Relaxed structures: Fdd2 PtF4(010) on Cmc21 Si2N2O(100)

2 cells of PtF4(010) on 2 of Si2N2O(100), with [101] along [010]; the film is strained by +3.7% and +0.4% in the plane and −1.7% along its normal. The learned potential PET-MAD placed the film on the substrate, for up to three pairs of terminations. DFT then relaxed up to 6 Å on each side of the interface, with the rest of the substrate held and the rest of the film rigid, and the same atoms of each slab alone.

The interface (64 F, 40 N, 20 O, 16 Pt and 40 Si atoms), relaxed in r2SCAN+rVV10:
180
Lattice="0 5.4893 0 -9.6977 0 0 0 0 56" pbc="T T F"
O -9.358 1.614 7.343
O -4.509 1.614 7.343
Si -9.64 1.877 8.812
Si -4.791 1.877 8.812
N -6.482 2.065 9.384
N -1.633 2.065 9.384
N -8.938 3.452 9.408
Si -7.298 3.494 9.37
N -4.09 3.452 9.408
Si -2.449 3.494 9.37
N -6.495 4.841 9.902
N -1.646 4.841 9.902
N -8.952 0.736 10
N -4.103 0.736 10
Si -7.286 0.851 10.302
Si -2.437 0.851 10.302
Si -9.667 4.72 10.311
Si -4.818 4.72 10.311
O -6.991 1.145 11.875
O -2.143 1.145 11.875
O -9.474 4.321 11.876
O -4.625 4.321 11.876
Si -7.274 0.83 13.444
Si -2.425 0.83 13.444
Si -4.85 4.659 13.444
Si -0.001 4.659 13.444
N -8.948 0.682 13.807
N -4.1 0.682 13.807
N -6.524 4.807 13.807
N -1.675 4.807 13.807
N -6.524 2.062 14.384
N -1.675 2.062 14.384
N -8.948 3.427 14.384
N -4.1 3.427 14.384
Si -4.85 1.915 14.746
Si -0.001 1.915 14.746
Si -7.274 3.575 14.746
Si -2.425 3.575 14.746
O -9.443 1.574 16.314
O -4.594 1.574 16.314
O -7.019 3.915 16.314
O -2.17 3.915 16.314
Si -4.85 1.915 17.882
Si -0.001 1.915 17.882
Si -7.274 3.575 17.882
Si -2.425 3.575 17.882
N -6.524 2.062 18.244
N -1.675 2.062 18.244
N -8.948 3.427 18.244
N -4.1 3.427 18.244
N -8.948 0.682 18.821
N -4.1 0.682 18.821
N -6.524 4.807 18.821
N -1.675 4.807 18.821
Si -7.274 0.83 19.183
Si -2.425 0.83 19.183
Si -4.85 4.659 19.183
Si -0.001 4.659 19.183
O -7.019 1.171 20.751
O -2.17 1.171 20.751
O -9.443 4.319 20.751
O -4.594 4.319 20.751
Si -7.274 0.83 22.319
Si -2.425 0.83 22.319
Si -4.85 4.659 22.319
Si -0.001 4.659 22.319
N -8.948 0.682 22.681
N -4.1 0.682 22.681
N -6.524 4.807 22.681
N -1.675 4.807 22.681
N -6.524 2.062 23.258
N -1.675 2.062 23.258
N -8.948 3.427 23.258
N -4.1 3.427 23.258
Si -4.85 1.915 23.62
Si -0.001 1.915 23.62
Si -7.274 3.575 23.62
Si -2.425 3.575 23.62
O -9.464 1.524 25.172
O -4.583 1.537 25.176
O -2.165 3.928 25.178
O -7.015 3.976 25.177
Si -4.883 1.895 26.741
Si -0.049 1.889 26.726
Si -7.286 3.629 26.749
Si -2.477 3.573 26.735
N -6.558 2.084 27.042
N -8.98 3.414 27.027
N -4.157 3.442 27.043
N -1.725 2.053 27.084
N -8.997 0.662 27.681
N -4.142 0.656 27.713
N -1.705 4.804 27.674
N -6.612 4.884 27.765
Si -0.038 4.637 27.939
Si -4.926 4.638 28.043
Si -2.462 0.835 28.074
Si -7.341 0.979 28.143
O -7.227 1.816 29.537
F -9.467 3.98 29.476
F -4.772 4.041 29.491
O -2.13 1.317 29.586
F -9.419 0.856 30.302
F -2.302 4.198 30.369
F -4.466 0.622 30.665
Pt -8.661 2.509 30.799
Pt -2.686 0.358 31.169
F -7.952 4.26 31.658
F -3.012 2.242 31.79
F -0.426 2.97 31.935
F -7.911 1.463 32.231
F -0.927 0.174 32.408
F -5.499 3.367 32.468
F -3.334 4.851 32.809
Pt -8.813 5.358 33.156
Pt -3.874 3.003 33.337
F -4.463 1.322 33.949
F -6.982 5.238 34.04
F -2.05 2.601 34.118
F -9.388 3.91 34.188
F -9.422 1.084 34.643
F -6.912 2.603 34.804
F -4.523 3.914 34.936
F -2.068 5.331 34.861
Pt -1.528 1.46 35.624
Pt -6.377 4.205 35.624
F -5.696 0.462 36.426
F -3.173 1.884 36.444
F -0.848 3.207 36.426
F -8.022 4.629 36.444
F -0.843 0.464 37.195
F -8.021 1.89 37.171
F -5.692 3.208 37.195
F -3.172 4.634 37.171
Pt -6.377 1.463 37.995
Pt -1.528 4.207 37.995
F -4.522 1.134 38.772
F -1.992 2.586 38.823
F -9.371 3.878 38.772
F -6.84 5.331 38.823
F -9.259 1.213 39.513
F -4.41 3.958 39.513
F -6.946 2.513 39.56
F -2.097 5.258 39.56
Pt -3.952 0.088 40.341
Pt -8.801 2.833 40.341
F -3.272 1.835 41.143
F -8.121 4.579 41.143
F -5.597 0.512 41.161
F -0.748 3.256 41.161
F -0.748 0.517 41.889
F -8.116 1.836 41.912
F -5.597 3.262 41.889
F -3.267 4.581 41.912
Pt -8.802 0.09 42.712
Pt -3.953 2.835 42.712
F -4.524 1.202 43.423
F -9.373 3.947 43.423
F -2.127 2.422 43.524
F -6.976 5.167 43.524
F -9.437 1.095 44.334
F -4.588 3.84 44.334
F -7.094 2.513 44.586
F -2.245 5.258 44.586
Pt -1.514 1.446 45.157
Pt -6.363 4.191 45.157
F -5.625 0.512 45.59
F -0.776 3.257 45.59
F -3.132 1.957 46.078
F -7.981 4.702 46.078
F -0.802 0.624 46.781
F -5.65 3.369 46.781
Pt -4.845 1.451 47.21
Pt -9.694 4.196 47.21
F -8.974 2.564 47.765
F -4.125 5.309 47.765
F -6.492 1.167 48.011
F -1.643 3.912 48.011
F -4.018 2.343 48.603
F -8.867 5.088 48.603

The strained slab of Fdd2 PtF4(010) alone (64 F and 16 Pt atoms), relaxed in r2SCAN+rVV10:
80
Lattice="0 5.4893 0 -9.6977 0 0 0 0 32" pbc="T T F"
F -1.451 1.082 6.704
F -6.314 3.822 6.699
F -8.674 2.435 7.014
F -3.812 5.188 7.002
F -6.261 1.29 7.695
F -1.407 4.037 7.695
Pt -2.333 0.128 8.044
Pt -7.189 2.87 8.045
F -3.334 1.938 8.389
F -8.185 4.684 8.391
F -0.798 0.735 9.268
F -5.646 3.481 9.258
F -3.285 4.647 9.543
F -8.126 1.897 9.551
Pt -8.808 0.091 10.019
Pt -3.961 2.837 10.015
F -4.652 1.181 10.612
F -9.502 3.924 10.614
F -2.142 2.471 10.806
F -6.988 5.212 10.803
F -9.388 1.083 11.639
F -6.916 2.596 11.604
F -4.541 3.833 11.635
F -2.068 5.339 11.605
Pt -1.536 1.459 12.399
Pt -6.385 4.204 12.399
F -5.705 0.461 13.202
F -3.182 1.883 13.22
F -0.856 3.206 13.202
F -8.03 4.628 13.22
F -8.03 1.889 13.947
F -3.181 4.633 13.947
F -0.851 0.463 13.971
F -5.7 3.207 13.971
Pt -6.386 1.462 14.77
Pt -1.537 4.206 14.77
F -4.53 1.133 15.547
F -9.379 3.877 15.547
F -2 2.585 15.598
F -6.849 5.33 15.598
F -9.268 1.212 16.288
F -6.955 2.512 16.336
F -4.419 3.957 16.288
F -2.106 5.257 16.336
Pt -3.961 0.087 17.116
Pt -8.809 2.831 17.116
F -5.606 0.511 17.937
F -3.28 1.833 17.919
F -0.757 3.255 17.937
F -8.129 4.578 17.919
F -0.756 0.516 18.664
F -8.125 1.835 18.688
F -5.605 3.261 18.664
F -3.276 4.58 18.688
Pt -8.81 0.089 19.487
Pt -3.961 2.834 19.487
F -4.532 1.201 20.199
F -9.381 3.946 20.199
F -2.135 2.421 20.299
F -6.984 5.166 20.299
F -9.445 1.094 21.11
F -4.596 3.839 21.11
F -7.103 2.512 21.362
F -2.254 5.257 21.362
Pt -1.523 1.445 21.932
Pt -6.372 4.189 21.932
F -5.634 0.511 22.366
F -0.785 3.256 22.366
F -3.141 1.956 22.854
F -7.99 4.701 22.854
F -0.81 0.623 23.557
F -5.659 3.367 23.557
Pt -4.854 1.45 23.986
Pt -0.005 4.195 23.986
F -8.983 2.563 24.541
F -4.134 5.308 24.541
F -6.501 1.166 24.787
F -1.652 3.911 24.787
F -4.027 2.342 25.379
F -8.876 5.087 25.379
